Relaxed structures from a DFT study of the reaction SiH3CH3(g) → SiH3* + CH3* (dissociative adsorption) at the two atoms of one dimer (bare Si and bare Si) on otherwise Cl-covered Si(001)-2×1

They can include metastable forms, forms that only their symmetry keeps from distorting, and reference structures, such as a clean host or a free molecule. Many lattices were held, and may come from another functional. Learned potentials proposed many of the starting structures, and made any amorphous part.

A slab (1 C, 14 Cl, 38 H and 113 Si atoms), relaxed in r2SCAN+rVV10 with the first 64 atoms held:
166
Lattice="15.3748 0 0 0 15.3748 0 0 0 27.5" pbc="T T F"
H 1.922 0.789 6
H 5.766 0.789 6
H 9.609 0.789 6
H 13.453 0.789 6
H 1.922 3.055 6
H 5.766 3.055 6
H 9.609 3.055 6
H 13.453 3.055 6
H 1.922 4.633 6
H 5.766 4.633 6
H 9.609 4.633 6
H 13.453 4.633 6
H 1.922 6.899 6
H 5.766 6.899 6
H 9.609 6.899 6
H 13.453 6.899 6
H 1.922 8.476 6
H 5.766 8.476 6
H 9.609 8.476 6
H 13.453 8.476 6
H 1.922 10.742 6
H 5.766 10.742 6
H 9.609 10.742 6
H 13.453 10.742 6
H 1.922 12.32 6
H 5.766 12.32 6
H 9.609 12.32 6
H 13.453 12.32 6
H 1.922 14.586 6
H 5.766 14.586 6
H 9.609 14.586 6
H 13.453 14.586 6
Si 1.922 1.922 6.968
Si 5.766 1.922 6.968
Si 9.609 1.922 6.968
Si 13.453 1.922 6.968
Si 1.922 5.766 6.968
Si 5.766 5.766 6.968
Si 9.609 5.766 6.968
Si 13.453 5.766 6.968
Si 1.922 9.609 6.968
Si 5.766 9.609 6.968
Si 9.609 9.609 6.968
Si 13.453 9.609 6.968
Si 1.922 13.453 6.968
Si 5.766 13.453 6.968
Si 9.609 13.453 6.968
Si 13.453 13.453 6.968
Si 0 1.922 8.327
Si 3.844 1.922 8.327
Si 7.687 1.922 8.327
Si 11.531 1.922 8.327
Si 0 5.766 8.327
Si 3.844 5.766 8.327
Si 7.687 5.766 8.327
Si 11.531 5.766 8.327
Si 0 9.609 8.327
Si 3.844 9.609 8.327
Si 7.687 9.609 8.327
Si 11.531 9.609 8.327
Si 0 13.453 8.327
Si 3.844 13.453 8.327
Si 7.687 13.453 8.327
Si 11.531 13.453 8.327
Si 3.872 0 9.682
Si 7.656 0.001 9.685
Si 11.557 0 9.684
Si 15.341 0 9.685
Si 3.878 3.845 9.685
Si 7.653 3.842 9.679
Si 11.568 3.84 9.674
Si 15.346 3.843 9.684
Si 3.875 7.688 9.684
Si 7.653 7.688 9.685
Si 11.551 7.688 9.685
Si 15.344 7.687 9.684
Si 3.88 11.529 9.687
Si 7.655 11.532 9.681
Si 11.567 11.534 9.675
Si 15.345 11.531 9.684
Si 9.615 3.829 10.938
Si 9.616 11.545 10.943
Si 9.607 0.002 10.968
Si 1.924 3.841 10.961
Si 1.922 7.685 10.961
Si 9.601 7.691 10.972
Si 1.924 11.529 10.961
Si 1.92 15.373 10.962
Si 5.762 0 11.116
Si 13.447 0 11.119
Si 5.768 3.849 11.125
Si 13.451 3.842 11.115
Si 5.762 7.688 11.123
Si 13.446 7.688 11.111
Si 5.771 11.523 11.127
Si 13.451 11.532 11.117
Si 1.92 1.92 12.283
Si 9.605 1.927 12.283
Si 9.575 5.742 12.262
Si 1.923 5.763 12.282
Si 1.923 9.608 12.282
Si 9.579 9.633 12.275
Si 1.919 13.45 12.282
Si 9.604 13.452 12.282
Si 5.759 1.922 12.512
Si 13.445 1.923 12.517
Si 5.78 5.771 12.528
Si 13.45 5.77 12.507
Si 5.786 9.602 12.533
Si 13.451 9.605 12.512
Si 5.761 13.452 12.512
Si 13.446 13.452 12.517
Si 11.427 5.729 13.745
Si 0.088 1.921 13.758
Si 3.746 1.921 13.768
Si 7.772 1.928 13.76
Si 11.43 1.926 13.773
Si 0.09 5.765 13.759
Si 3.752 5.765 13.763
Si 7.797 5.826 13.786
Si 7.8 9.546 13.802
Si 0.092 9.609 13.762
Si 3.754 9.607 13.761
Si 11.433 9.644 13.763
Si 7.773 13.446 13.762
Si 0.088 13.451 13.761
Si 3.746 13.453 13.764
Si 11.429 13.452 13.767
Si 10.441 7.685 14.543
Si 0.702 -0.001 14.971
Si 8.383 0.001 14.967
Si 10.802 0 14.978
Si 0.703 3.842 14.97
Si 3.122 3.845 14.977
Si 10.775 3.84 14.982
Si 8.359 3.866 14.963
Si 0.712 7.685 14.969
Si 3.131 7.687 14.973
Si 0.711 11.53 14.975
Si 3.13 11.529 14.972
Si 8.365 11.512 14.973
Si 10.782 11.543 14.985
Si 3.121 15.373 14.977
Si 8.234 7.679 15.217
H 11.614 7.218 16.746
Cl 7.665 0.01 16.896
Cl 11.493 0.005 16.917
Cl 3.805 3.842 16.918
Cl 15.359 3.841 16.899
Cl 7.667 3.877 16.903
Cl 11.483 3.904 16.917
Cl 3.848 7.688 16.903
Cl 15.368 7.679 16.901
Cl 0.006 11.524 16.91
Cl 3.834 11.536 16.905
Cl 7.678 11.53 16.914
Cl 11.513 11.533 16.913
Cl 3.809 15.371 16.916
Cl 15.357 15.371 16.898
H 12.381 8.627 17.509
C 11.822 7.709 17.709
H 9.443 9.099 18.018
H 12.478 7.022 18.251
Si 10.255 8.047 18.676
H 9.439 6.813 18.785
H 10.616 8.511 20.038

A slab (1 C, 14 Cl, 38 H and 113 Si atoms), relaxed in r2SCAN+rVV10 with the first 64 atoms held:
166
Lattice="15.3748 0 0 0 15.3748 0 0 0 27.5" pbc="T T F"
H 1.922 0.789 6
H 5.766 0.789 6
H 9.609 0.789 6
H 13.453 0.789 6
H 1.922 3.055 6
H 5.766 3.055 6
H 9.609 3.055 6
H 13.453 3.055 6
H 1.922 4.633 6
H 5.766 4.633 6
H 9.609 4.633 6
H 13.453 4.633 6
H 1.922 6.899 6
H 5.766 6.899 6
H 9.609 6.899 6
H 13.453 6.899 6
H 1.922 8.476 6
H 5.766 8.476 6
H 9.609 8.476 6
H 13.453 8.476 6
H 1.922 10.742 6
H 5.766 10.742 6
H 9.609 10.742 6
H 13.453 10.742 6
H 1.922 12.32 6
H 5.766 12.32 6
H 9.609 12.32 6
H 13.453 12.32 6
H 1.922 14.586 6
H 5.766 14.586 6
H 9.609 14.586 6
H 13.453 14.586 6
Si 1.922 1.922 6.968
Si 5.766 1.922 6.968
Si 9.609 1.922 6.968
Si 13.453 1.922 6.968
Si 1.922 5.766 6.968
Si 5.766 5.766 6.968
Si 9.609 5.766 6.968
Si 13.453 5.766 6.968
Si 1.922 9.609 6.968
Si 5.766 9.609 6.968
Si 9.609 9.609 6.968
Si 13.453 9.609 6.968
Si 1.922 13.453 6.968
Si 5.766 13.453 6.968
Si 9.609 13.453 6.968
Si 13.453 13.453 6.968
Si 0 1.922 8.327
Si 3.844 1.922 8.327
Si 7.687 1.922 8.327
Si 11.531 1.922 8.327
Si 0 5.766 8.327
Si 3.844 5.766 8.327
Si 7.687 5.766 8.327
Si 11.531 5.766 8.327
Si 0 9.609 8.327
Si 3.844 9.609 8.327
Si 7.687 9.609 8.327
Si 11.531 9.609 8.327
Si 0 13.453 8.327
Si 3.844 13.453 8.327
Si 7.687 13.453 8.327
Si 11.531 13.453 8.327
Si 3.872 0 9.681
Si 7.656 0 9.682
Si 11.562 0 9.68
Si 15.344 0 9.683
Si 3.875 3.845 9.685
Si 7.656 3.843 9.683
Si 11.557 3.844 9.683
Si 15.34 3.844 9.683
Si 3.875 7.687 9.684
Si 7.657 7.688 9.684
Si 11.556 7.686 9.684
Si 15.341 7.688 9.683
Si 3.876 11.53 9.684
Si 7.657 11.531 9.683
Si 11.562 11.532 9.679
Si 15.343 11.53 9.684
Si 1.921 0.001 10.961
Si 9.611 0 10.956
Si 1.92 3.844 10.958
Si 9.605 3.848 10.963
Si 1.92 7.689 10.959
Si 9.606 7.686 10.968
Si 1.923 11.531 10.961
Si 9.611 11.53 10.957
Si 5.762 -0.001 11.113
Si 13.451 0 11.114
Si 5.767 3.848 11.121
Si 13.447 3.844 11.115
Si 5.766 7.687 11.12
Si 13.449 7.687 11.116
Si 5.766 11.527 11.12
Si 13.449 11.53 11.115
Si 1.919 1.923 12.281
Si 9.61 1.921 12.276
Si 1.916 5.765 12.278
Si 9.595 5.764 12.291
Si 1.923 9.609 12.283
Si 9.61 9.615 12.279
Si 1.921 13.453 12.282
Si 9.611 13.453 12.273
Si 5.761 1.921 12.509
Si 13.448 1.922 12.511
Si 5.775 5.77 12.525
Si 13.434 5.765 12.513
Si 5.774 9.605 12.522
Si 13.436 9.609 12.513
Si 5.76 13.453 12.51
Si 13.448 13.453 12.509
Si 7.779 1.921 13.75
Si 7.779 13.456 13.747
Si 0.089 1.922 13.76
Si 3.747 1.92 13.761
Si 11.434 1.919 13.763
Si 0.08 5.76 13.753
Si 3.747 5.763 13.755
Si 7.784 5.793 13.796
Si 11.418 5.786 13.766
Si 0.083 9.613 13.75
Si 3.752 9.607 13.768
Si 7.796 9.592 13.767
Si 11.423 9.582 13.772
Si 0.088 13.453 13.757
Si 3.748 13.453 13.766
Si 11.434 13.452 13.761
Si 0.705 -0.001 14.971
Si 3.124 0 14.976
Si 8.391 0 14.965
Si 0.709 3.844 14.972
Si 3.128 3.844 14.969
Si 8.395 3.841 14.961
Si 10.813 3.849 14.957
Si 0.699 7.687 14.951
Si 3.111 7.68 14.962
Si 8.407 7.703 15.046
Si 10.823 7.681 15.042
Si 0.705 11.53 14.967
Si 3.124 11.53 14.976
Si 8.395 11.534 14.95
Si 10.813 11.523 14.956
Si 10.809 15.372 14.973
H 12.591 7.546 16.776
C 11.504 7.658 16.791
Cl 3.823 0.002 16.912
Cl 0.009 3.847 16.909
Cl 3.842 3.842 16.9
Cl 7.699 3.788 16.903
Cl 11.511 3.853 16.903
Cl 3.743 7.643 16.924
Cl 0.017 7.688 16.901
Cl 3.822 11.525 16.913
Cl 11.503 11.522 16.905
Cl 15.363 11.528 16.898
Cl 7.686 11.562 16.889
Cl 7.671 15.369 16.893
Cl 11.502 15.369 16.912
Cl 15.364 15.371 16.9
Si 7.737 7.916 17.292
H 11.26 8.588 17.308
H 11.082 6.819 17.35
H 6.429 8.598 17.383
H 7.68 6.588 17.946
H 8.775 8.742 17.955

A slab (1 C, 14 Cl, 38 H and 113 Si atoms), relaxed in r2SCAN+rVV10 with the first 64 atoms held:
166
Lattice="15.3748 0 0 0 15.3748 0 0 0 27.5" pbc="T T F"
H 1.922 0.789 6
H 5.766 0.789 6
H 9.609 0.789 6
H 13.453 0.789 6
H 1.922 3.055 6
H 5.766 3.055 6
H 9.609 3.055 6
H 13.453 3.055 6
H 1.922 4.633 6
H 5.766 4.633 6
H 9.609 4.633 6
H 13.453 4.633 6
H 1.922 6.899 6
H 5.766 6.899 6
H 9.609 6.899 6
H 13.453 6.899 6
H 1.922 8.476 6
H 5.766 8.476 6
H 9.609 8.476 6
H 13.453 8.476 6
H 1.922 10.742 6
H 5.766 10.742 6
H 9.609 10.742 6
H 13.453 10.742 6
H 1.922 12.32 6
H 5.766 12.32 6
H 9.609 12.32 6
H 13.453 12.32 6
H 1.922 14.586 6
H 5.766 14.586 6
H 9.609 14.586 6
H 13.453 14.586 6
Si 1.922 1.922 6.968
Si 5.766 1.922 6.968
Si 9.609 1.922 6.968
Si 13.453 1.922 6.968
Si 1.922 5.766 6.968
Si 5.766 5.766 6.968
Si 9.609 5.766 6.968
Si 13.453 5.766 6.968
Si 1.922 9.609 6.968
Si 5.766 9.609 6.968
Si 9.609 9.609 6.968
Si 13.453 9.609 6.968
Si 1.922 13.453 6.968
Si 5.766 13.453 6.968
Si 9.609 13.453 6.968
Si 13.453 13.453 6.968
Si 0 1.922 8.327
Si 3.844 1.922 8.327
Si 7.687 1.922 8.327
Si 11.531 1.922 8.327
Si 0 5.766 8.327
Si 3.844 5.766 8.327
Si 7.687 5.766 8.327
Si 11.531 5.766 8.327
Si 0 9.609 8.327
Si 3.844 9.609 8.327
Si 7.687 9.609 8.327
Si 11.531 9.609 8.327
Si 0 13.453 8.327
Si 3.844 13.453 8.327
Si 7.687 13.453 8.327
Si 11.531 13.453 8.327
Si 3.875 0 9.683
Si 7.66 0 9.685
Si 11.562 0 9.682
Si 15.344 0 9.682
Si 3.873 3.844 9.684
Si 7.655 3.842 9.68
Si 11.561 3.842 9.681
Si 15.336 3.845 9.687
Si 3.873 7.687 9.682
Si 7.662 7.687 9.682
Si 11.562 7.687 9.683
Si 15.34 7.687 9.682
Si 3.873 11.53 9.684
Si 7.654 11.533 9.679
Si 11.56 11.532 9.681
Si 15.335 11.53 9.686
Si 1.922 0 10.96
Si 1.919 3.843 10.959
Si 9.607 3.837 10.953
Si 1.92 7.687 10.958
Si 9.611 7.686 10.964
Si 1.918 11.532 10.958
Si 9.605 11.535 10.953
Si 9.612 15.373 10.965
Si 5.767 0 11.117
Si 13.453 0 11.115
Si 5.767 3.845 11.117
Si 13.443 3.853 11.127
Si 5.768 7.687 11.111
Si 13.453 7.687 11.12
Si 5.767 11.53 11.117
Si 13.443 11.521 11.127
Si 1.922 1.922 12.281
Si 9.618 1.922 12.281
Si 1.917 5.765 12.279
Si 9.64 5.755 12.274
Si 1.915 9.61 12.277
Si 9.639 9.617 12.273
Si 9.615 13.45 12.283
Si 1.921 13.453 12.281
Si 5.765 1.923 12.514
Si 13.45 1.922 12.51
Si 5.77 5.772 12.513
Si 13.421 5.776 12.53
Si 5.769 9.603 12.512
Si 13.419 9.599 12.53
Si 5.765 13.451 12.515
Si 13.448 13.453 12.51
Si 7.797 5.753 13.75
Si 7.796 9.618 13.748
Si 0.091 1.923 13.758
Si 3.749 1.922 13.763
Si 7.784 1.919 13.757
Si 11.444 1.927 13.77
Si 0.081 5.768 13.753
Si 3.749 5.766 13.757
Si 11.411 5.865 13.802
Si 11.409 9.512 13.801
Si 0.08 9.608 13.752
Si 3.747 9.613 13.755
Si 7.783 13.449 13.761
Si 11.442 13.444 13.77
Si 0.089 13.453 13.757
Si 3.749 13.454 13.764
Si 8.683 7.685 14.759
Si 10.854 3.881 14.948
Si 0.706 0 14.969
Si 3.124 0 14.974
Si 0.706 3.848 14.968
Si 3.125 3.846 14.969
Si 8.439 3.837 14.951
Si 0.701 7.689 14.964
Si 3.119 7.69 14.957
Si 0.703 11.528 14.965
Si 3.122 11.531 14.97
Si 8.434 11.529 14.958
Si 10.85 11.492 14.952
Si 8.401 15.372 14.97
Si 10.82 15.373 14.976
Si 11.004 7.689 15.293
H 7.79 7.697 16.249
Cl 3.82 0.002 16.913
Cl 15.371 0.002 16.902
Cl 0.002 3.845 16.903
Cl 7.745 3.846 16.905
Cl 3.839 3.852 16.904
Cl 11.505 3.887 16.912
Cl 3.846 7.704 16.896
Cl 15.358 7.688 16.896
Cl 3.825 11.531 16.909
Cl 7.726 11.492 16.901
Cl 11.512 11.489 16.91
Cl 15.371 11.533 16.899
Cl 7.682 15.373 16.901
Cl 11.505 15.372 16.918
H 6.517 6.447 17.804
Si 7.559 7.49 17.797
H 9.56 6.097 18.139
H 7.035 8.815 18.181
H 9.914 7.81 18.435
C 9.168 7.023 18.565
H 9.012 6.866 19.638

A slab (1 C, 14 Cl, 38 H and 113 Si atoms), relaxed in r2SCAN+rVV10 with the first 64 atoms held:
166
Lattice="15.3748 0 0 0 15.3748 0 0 0 27.5" pbc="T T F"
H 1.922 0.789 6
H 5.766 0.789 6
H 9.609 0.789 6
H 13.453 0.789 6
H 1.922 3.055 6
H 5.766 3.055 6
H 9.609 3.055 6
H 13.453 3.055 6
H 1.922 4.633 6
H 5.766 4.633 6
H 9.609 4.633 6
H 13.453 4.633 6
H 1.922 6.899 6
H 5.766 6.899 6
H 9.609 6.899 6
H 13.453 6.899 6
H 1.922 8.476 6
H 5.766 8.476 6
H 9.609 8.476 6
H 13.453 8.476 6
H 1.922 10.742 6
H 5.766 10.742 6
H 9.609 10.742 6
H 13.453 10.742 6
H 1.922 12.32 6
H 5.766 12.32 6
H 9.609 12.32 6
H 13.453 12.32 6
H 1.922 14.586 6
H 5.766 14.586 6
H 9.609 14.586 6
H 13.453 14.586 6
Si 1.922 1.922 6.968
Si 5.766 1.922 6.968
Si 9.609 1.922 6.968
Si 13.453 1.922 6.968
Si 1.922 5.766 6.968
Si 5.766 5.766 6.968
Si 9.609 5.766 6.968
Si 13.453 5.766 6.968
Si 1.922 9.609 6.968
Si 5.766 9.609 6.968
Si 9.609 9.609 6.968
Si 13.453 9.609 6.968
Si 1.922 13.453 6.968
Si 5.766 13.453 6.968
Si 9.609 13.453 6.968
Si 13.453 13.453 6.968
Si 0 1.922 8.327
Si 3.844 1.922 8.327
Si 7.687 1.922 8.327
Si 11.531 1.922 8.327
Si 0 5.766 8.327
Si 3.844 5.766 8.327
Si 7.687 5.766 8.327
Si 11.531 5.766 8.327
Si 0 9.609 8.327
Si 3.844 9.609 8.327
Si 7.687 9.609 8.327
Si 11.531 9.609 8.327
Si 0 13.453 8.327
Si 3.844 13.453 8.327
Si 7.687 13.453 8.327
Si 11.531 13.453 8.327
Si 3.873 -0.001 9.683
Si 7.652 0 9.68
Si 11.557 0 9.683
Si 15.343 0 9.682
Si 3.879 3.844 9.684
Si 7.654 3.843 9.681
Si 11.562 3.842 9.678
Si 15.343 3.844 9.684
Si 3.879 7.688 9.683
Si 7.655 7.688 9.685
Si 11.555 7.687 9.683
Si 15.345 7.688 9.683
Si 3.881 11.529 9.687
Si 7.656 11.531 9.683
Si 11.562 11.532 9.679
Si 15.343 11.53 9.685
Si 9.61 3.839 10.949
Si 9.601 0.001 10.959
Si 1.923 3.842 10.959
Si 1.924 7.687 10.958
Si 9.607 7.69 10.966
Si 1.924 11.53 10.96
Si 9.611 11.533 10.955
Si 1.92 15.372 10.961
Si 13.45 0 11.113
Si 13.448 3.845 11.117
Si 5.768 3.852 11.125
Si 5.765 7.688 11.123
Si 13.449 7.688 11.11
Si 5.771 11.519 11.129
Si 13.448 11.528 11.118
Si 5.763 15.373 11.118
Si 1.919 1.92 12.28
Si 9.598 1.923 12.276
Si 1.925 5.764 12.279
Si 9.574 5.756 12.271
Si 1.926 9.608 12.281
Si 9.58 9.618 12.283
Si 1.92 13.451 12.283
Si 9.595 13.453 12.274
Si 5.761 1.922 12.51
Si 13.447 1.922 12.51
Si 5.789 5.772 12.528
Si 13.446 5.773 12.512
Si 5.796 9.6 12.536
Si 13.444 9.6 12.516
Si 5.764 13.449 12.514
Si 13.449 13.453 12.509
Si 11.417 5.755 13.746
Si 11.427 13.46 13.745
Si 0.088 1.921 13.758
Si 3.746 1.92 13.762
Si 7.772 1.928 13.763
Si 11.429 1.918 13.753
Si 0.091 5.763 13.754
Si 3.756 5.768 13.757
Si 7.798 5.855 13.793
Si 7.805 9.512 13.809
Si 0.091 9.608 13.755
Si 3.758 9.605 13.76
Si 11.422 9.615 13.765
Si 7.775 13.438 13.769
Si 0.087 13.451 13.76
Si 3.748 13.452 13.766
Si 10.522 7.68 14.771
Si 10.786 3.839 14.946
Si 8.368 3.877 14.945
Si 0.703 -0.001 14.969
Si 3.122 -0.001 14.975
Si 10.802 0 14.969
Si 0.711 3.842 14.967
Si 3.13 3.846 14.967
Si 0.707 7.685 14.963
Si 3.128 7.685 14.973
Si 0.711 11.528 14.968
Si 3.129 11.525 14.971
Si 8.38 11.492 14.962
Si 10.801 11.545 14.954
Si 8.385 15.372 14.966
Si 8.193 7.675 15.286
H 11.358 7.589 16.279
Cl 3.809 0.004 16.916
Cl 7.677 0 16.901
Cl 11.5 0.011 16.908
Cl 15.362 -0.001 16.9
Cl 0.001 3.843 16.902
Cl 3.834 3.842 16.903
Cl 7.704 3.874 16.905
Cl 11.531 3.863 16.879
Cl 3.842 7.681 16.906
Cl 15.321 7.68 16.887
Cl 0.014 11.518 16.908
Cl 3.822 11.528 16.911
Cl 7.719 11.496 16.921
Cl 11.596 11.603 16.866
H 10.013 9.217 17.471
Si 10.906 8.075 17.724
H 9.287 6.244 18.045
H 12.231 8.487 18.239
C 10.128 6.658 18.608
H 10.846 5.864 18.814
H 9.741 7.037 19.56

A slab (1 C, 14 Cl, 38 H and 113 Si atoms), relaxed in r2SCAN+rVV10 with the first 64 atoms held:
166
Lattice="15.3748 0 0 0 15.3748 0 0 0 27.5" pbc="T T F"
H 1.922 0.789 6
H 5.766 0.789 6
H 9.609 0.789 6
H 13.453 0.789 6
H 1.922 3.055 6
H 5.766 3.055 6
H 9.609 3.055 6
H 13.453 3.055 6
H 1.922 4.633 6
H 5.766 4.633 6
H 9.609 4.633 6
H 13.453 4.633 6
H 1.922 6.899 6
H 5.766 6.899 6
H 9.609 6.899 6
H 13.453 6.899 6
H 1.922 8.476 6
H 5.766 8.476 6
H 9.609 8.476 6
H 13.453 8.476 6
H 1.922 10.742 6
H 5.766 10.742 6
H 9.609 10.742 6
H 13.453 10.742 6
H 1.922 12.32 6
H 5.766 12.32 6
H 9.609 12.32 6
H 13.453 12.32 6
H 1.922 14.586 6
H 5.766 14.586 6
H 9.609 14.586 6
H 13.453 14.586 6
Si 1.922 1.922 6.968
Si 5.766 1.922 6.968
Si 9.609 1.922 6.968
Si 13.453 1.922 6.968
Si 1.922 5.766 6.968
Si 5.766 5.766 6.968
Si 9.609 5.766 6.968
Si 13.453 5.766 6.968
Si 1.922 9.609 6.968
Si 5.766 9.609 6.968
Si 9.609 9.609 6.968
Si 13.453 9.609 6.968
Si 1.922 13.453 6.968
Si 5.766 13.453 6.968
Si 9.609 13.453 6.968
Si 13.453 13.453 6.968
Si 0 1.922 8.327
Si 3.844 1.922 8.327
Si 7.687 1.922 8.327
Si 11.531 1.922 8.327
Si 0 5.766 8.327
Si 3.844 5.766 8.327
Si 7.687 5.766 8.327
Si 11.531 5.766 8.327
Si 0 9.609 8.327
Si 3.844 9.609 8.327
Si 7.687 9.609 8.327
Si 11.531 9.609 8.327
Si 0 13.453 8.327
Si 3.844 13.453 8.327
Si 7.687 13.453 8.327
Si 11.531 13.453 8.327
Si 3.875 0 9.682
Si 7.659 0 9.685
Si 11.558 0 9.685
Si 15.343 0 9.685
Si 3.88 3.845 9.685
Si 7.657 3.842 9.68
Si 11.57 3.84 9.674
Si 15.347 3.844 9.684
Si 3.877 7.687 9.683
Si 7.655 7.687 9.685
Si 11.553 7.687 9.685
Si 15.345 7.687 9.684
Si 3.88 11.53 9.686
Si 7.657 11.533 9.68
Si 11.57 11.535 9.674
Si 15.347 11.531 9.684
Si 9.618 3.829 10.94
Si 9.618 11.546 10.94
Si 1.922 0 10.961
Si 9.608 0 10.971
Si 1.925 3.844 10.961
Si 1.923 7.687 10.96
Si 9.604 7.688 10.972
Si 1.925 11.531 10.961
Si 5.765 0 11.117
Si 13.449 0 11.119
Si 5.771 3.848 11.124
Si 13.453 3.842 11.117
Si 5.764 7.687 11.121
Si 13.447 7.687 11.112
Si 5.771 11.526 11.124
Si 13.453 11.532 11.117
Si 1.924 1.922 12.282
Si 9.608 1.926 12.285
Si 9.583 5.742 12.267
Si 1.925 5.766 12.282
Si 1.925 9.609 12.281
Si 9.584 9.633 12.268
Si 9.607 13.45 12.284
Si 1.924 13.453 12.282
Si 5.766 1.922 12.513
Si 13.45 1.923 12.518
Si 5.782 5.77 12.526
Si 13.454 5.769 12.511
Si 5.783 9.604 12.526
Si 13.455 9.606 12.511
Si 5.767 13.453 12.514
Si 13.451 13.452 12.517
Si 0.093 1.922 13.761
Si 3.751 1.923 13.765
Si 7.777 1.927 13.766
Si 11.434 1.926 13.771
Si 11.435 5.727 13.758
Si 0.095 5.765 13.762
Si 3.755 5.767 13.761
Si 7.798 5.816 13.784
Si 0.096 9.609 13.762
Si 3.756 9.608 13.761
Si 7.8 9.555 13.785
Si 11.436 9.648 13.759
Si 7.778 13.446 13.768
Si 0.094 13.453 13.761
Si 3.751 13.453 13.764
Si 11.434 13.451 13.768
Si 10.452 7.687 14.539
Si 0.711 0 14.973
Si 3.13 0.001 14.975
Si 8.396 0 14.971
Si 10.815 0 14.977
Si 0.712 3.843 14.972
Si 3.131 3.847 14.975
Si 10.783 3.835 14.99
Si 8.366 3.864 14.97
Si 0.714 7.687 14.975
Si 3.136 7.688 14.974
Si 0.714 11.532 14.973
Si 3.133 11.529 14.974
Si 8.371 11.508 14.97
Si 10.787 11.543 14.988
Si 8.245 7.684 15.179
Cl 0.006 0 16.905
Cl 3.826 0.002 16.911
Cl 7.697 0 16.907
Cl 11.514 0.005 16.912
Cl 0.008 3.842 16.906
Cl 3.824 3.849 16.912
Cl 7.673 3.88 16.91
Cl 11.495 3.888 16.92
Cl 3.868 7.687 16.901
Cl 15.36 7.686 16.902
Cl 0.009 11.531 16.906
Cl 3.836 11.528 16.908
Cl 7.684 11.485 16.914
Cl 11.512 11.513 16.913
H 7.051 8.357 18.033
H 10.072 8.796 18.034
H 9.491 6.48 18.266
Si 9.323 7.824 18.876
C 7.522 8.293 19.018
H 7.413 9.265 19.507
H 6.978 7.551 19.607
H 9.958 7.804 20.219
